Relaxed surfaces of Al7As5S3 (Pmc21)

Miller indices refer to the conventional cell with roughly a = 15.6 Å, b = 6.8 Å, c = 6.4 Å. A slab's termination, or an adsorbate's site, needn't be the most stable one. Unless it was free, the lattice is the bulk crystal's, which may come from another functional.

A (100) slab (14 Al, 10 As and 6 S atoms), relaxed in r2SCAN+rVV10 with the first 12 atoms held:
30
Lattice="6.4376 0 0 0 6.8311 0 0 0 27.6503" pbc="T T F"
As 0.833 1.134 12.543
As 4.051 5.697 12.543
Al 3.282 1.186 12.561
Al 0.064 5.645 12.561
Al 0.065 2.247 14.588
As 4.065 2.276 14.597
As 0.846 4.556 14.597
Al 3.283 4.584 14.588
As 0.847 1.143 16.617
Al 3.277 1.155 16.617
Al 0.059 5.676 16.617
As 4.066 5.688 16.617
S 3.631 2.214 6.488
S 0.412 4.618 6.488
Al 2.043 3.445 7.391
Al 5.262 3.386 7.391
S 0.425 1.948 8.52
S 3.644 4.883 8.52
Al 6.408 2.416 10.609
Al 3.189 4.415 10.609
S 4.074 2.288 10.765
S 0.855 4.543 10.765
As 4.071 2.278 18.642
As 0.852 4.554 18.642
Al 0.087 2.226 18.706
Al 3.306 4.606 18.706
Al 3.002 0.766 20.206
Al 6.221 6.065 20.206
As 0.775 1.3 20.868
As 3.994 5.532 20.868

A (010) slab (28 Al, 20 As and 12 S atoms), relaxed in r2SCAN+rVV10:
60
Lattice="6.4376 0 0 0 15.5458 0 0 0 25.3141" pbc="T T F"
As 0.747 7.773 6.597
As 0.755 3.719 6.722
As 0.755 11.827 6.722
S 0.632 0 7.205
Al 2.933 7.773 7.411
Al 2.946 3.76 7.553
Al 2.946 11.786 7.553
Al 0.208 5.781 7.93
Al 0.208 9.765 7.93
As 4.152 5.784 8.059
As 4.152 9.762 8.059
Al 0.024 1.882 8.164
S 4.057 1.92 8.232
S 4.057 13.626 8.232
Al 0.024 13.663 8.164
S 0.859 1.89 10.345
As 0.889 5.777 10.314
As 0.889 9.768 10.314
S 0.859 13.656 10.345
Al 3.184 1.763 10.378
Al 3.33 5.757 10.413
Al 3.33 9.788 10.413
Al 3.184 13.783 10.378
S 3.957 0 11.408
Al 0.125 3.759 11.45
Al 0.125 11.787 11.45
As 4.106 3.723 11.539
Al 0.127 7.773 11.48
As 4.129 7.773 11.524
As 4.106 11.823 11.539
As 0.887 3.723 13.776
As 0.911 7.773 13.79
Al 3.346 7.773 13.834
As 0.887 11.823 13.776
S 0.739 0 13.906
Al 3.344 3.759 13.865
Al 3.344 11.787 13.865
Al 6.403 1.763 14.936
Al 0.112 5.757 14.901
Al 0.112 9.788 14.901
Al 6.403 13.783 14.936
S 4.077 1.89 14.969
As 4.108 5.777 15
As 4.108 9.768 15
S 4.077 13.656 14.969
S 0.838 1.92 17.082
Al 3.243 1.882 17.15
S 0.838 13.626 17.082
Al 3.243 13.663 17.15
As 0.933 5.784 17.255
As 0.933 9.762 17.255
Al 3.427 5.781 17.384
Al 3.427 9.765 17.384
Al 6.165 3.76 17.761
Al 6.165 11.786 17.761
Al 6.151 7.773 17.903
S 3.851 0 18.109
As 3.974 3.719 18.592
As 3.974 11.827 18.592
As 3.966 7.773 18.717

A (110) slab (28 Al, 20 As and 12 S atoms), relaxed in r2SCAN+rVV10 with the first 22 atoms held:
60
Lattice="6.4376 0 0 0 16.9804 0 0 0 25.9654" pbc="T T F"
As 0.847 7.576 10.902
Al 3.277 7.581 10.913
Al 0.065 9.878 11.097
As 4.065 9.88 11.127
Al 3.155 14.407 11.538
S 0.825 14.315 11.598
S 3.923 16.443 11.76
As 0.833 3.843 12.533
Al 3.282 3.881 12.573
Al 0.065 6.163 12.729
As 4.065 6.183 12.751
As 0.846 10.798 13.214
Al 3.283 10.818 13.236
Al 0.064 13.1 13.393
As 4.051 13.138 13.433
S 0.705 0.537 14.205
Al 6.373 2.574 14.428
S 4.043 2.666 14.367
As 0.846 7.1 14.839
Al 3.283 7.103 14.869
Al 0.059 9.4 15.052
As 4.066 9.404 15.063
As 0.772 7.894 6.711
As 3.992 10.506 7.009
Al 2.979 8.376 7.448
Al 6.224 9.882 7.574
S 4.022 0.186 8.074
S 0.628 14.896 8.092
As 0.729 4.264 8.279
Al 0.16 6.6 8.721
As 4.105 6.656 8.759
Al 5.97 16.615 8.827
Al 2.932 4.557 9.033
Al 3.331 11.246 9.236
As 0.858 11.281 9.244
S 4.033 13.409 9.641
Al 6.356 13.498 9.63
Al 3.163 0.679 10.062
S 0.829 0.911 10.146
Al 0.082 3.092 10.303
As 4.051 2.959 10.464
As 0.832 14.021 15.502
Al 3.3 13.889 15.662
S 4.047 16.07 15.819
Al 6.382 16.302 15.903
Al 3.137 3.482 16.336
S 0.814 3.571 16.324
Al 0.113 5.734 16.729
As 4.077 5.7 16.721
Al 6.151 12.423 16.933
Al 2.751 0.366 17.139
As 0.886 10.324 17.206
Al 3.379 10.381 17.244
As 3.947 12.716 17.686
S 3.847 2.085 17.873
S 0.803 16.794 17.892
Al 3.005 7.098 18.392
Al 6.198 8.604 18.518
As 0.774 6.475 18.957
As 3.991 9.086 19.254

A (310) slab (42 Al, 30 As and 18 S atoms), relaxed in r2SCAN+rVV10:
90
Lattice="6.4376 0 0 0 25.7225 0 0 0 26.4785" pbc="T T F"
S 4.028 23.63 6.51
As 3.944 1.535 7.332
As 3.943 5.364 7.689
S 0.487 21.658 7.947
Al 3.15 25.039 7.949
Al 5.607 23.433 8.006
S 0.82 25.131 8.047
Al 6.148 1.324 8.078
As 3.984 9.247 8.1
Al 6.141 5.247 8.463
As 4.006 13.171 8.562
Al 3.407 3.298 8.88
Al 6.162 9.149 8.929
As 0.903 3.226 8.968
As 4.016 17.117 9.023
Al 3.435 7.156 9.246
As 0.937 7.117 9.382
Al 6.185 13.067 9.388
Al 3.445 11.049 9.646
As 0.958 11.022 9.819
Al 6.216 17.027 9.818
S 4.267 24.3 9.885
S 4.117 20.817 10.008
Al 0.007 21.026 9.955
Al 3.459 14.985 10.103
As 0.971 14.974 10.225
Al 3.406 18.75 10.707
As 0.942 18.913 10.756
S 4.094 3.048 11.111
Al 3.279 22.647 11.062
Al 6.419 2.993 11.248
S 0.966 22.69 11.295
As 4.118 6.784 11.622
Al 0.132 6.743 11.693
S 0.736 1.051 11.938
As 4.148 10.719 12.007
Al 0.151 10.681 12.144
S 0.889 4.729 12.482
Al 3.233 4.671 12.484
As 4.157 14.681 12.47
Al 0.158 14.694 12.555
Al 3.406 8.635 13.022
As 4.164 18.587 13.027
As 0.944 8.56 13.125
Al 0.169 18.606 13.08
Al 3.388 12.559 13.399
As 4.163 22.605 13.354
As 0.945 12.578 13.452
Al 0.187 22.53 13.456
Al 3.377 16.471 13.923
S 4.108 0.713 13.997
Al 0.014 0.772 13.995
As 0.938 16.484 14.009
Al 3.37 20.484 14.335
S 3.955 4.391 14.541
As 0.929 20.446 14.472
Al 3.351 24.422 14.785
As 0.899 24.381 14.856
Al 3.2 2.45 15.23
S 4.185 8.475 15.184
S 0.876 2.395 15.368
Al 0.06 8.518 15.416
As 4.161 12.252 15.722
Al 0.187 12.415 15.772
As 4.19 16.191 16.253
Al 0.24 16.18 16.376
Al 3.226 10.139 16.524
S 0.898 10.348 16.47
S 1.048 6.865 16.594
Al 2.997 14.138 16.661
As 4.177 20.143 16.659
Al 0.226 20.116 16.832
Al 2.966 18.098 17.09
As 4.155 24.048 17.096
Al 0.216 24.008 17.232
As 4.122 2.216 17.51
As 0.797 14.048 17.456
Al 2.944 22.015 17.55
Al 0.188 2.145 17.599
As 0.787 17.994 17.917
Al 2.922 0.196 18.016
Al 2.929 4.119 18.401
S 4.039 6.034 18.431
As 0.765 21.918 18.378
Al 6.369 6.126 18.529
Al 2.388 7.732 18.472
S 3.705 9.507 18.531
As 0.724 0.079 18.79
As 0.726 3.908 19.146
S 0.81 7.535 19.969
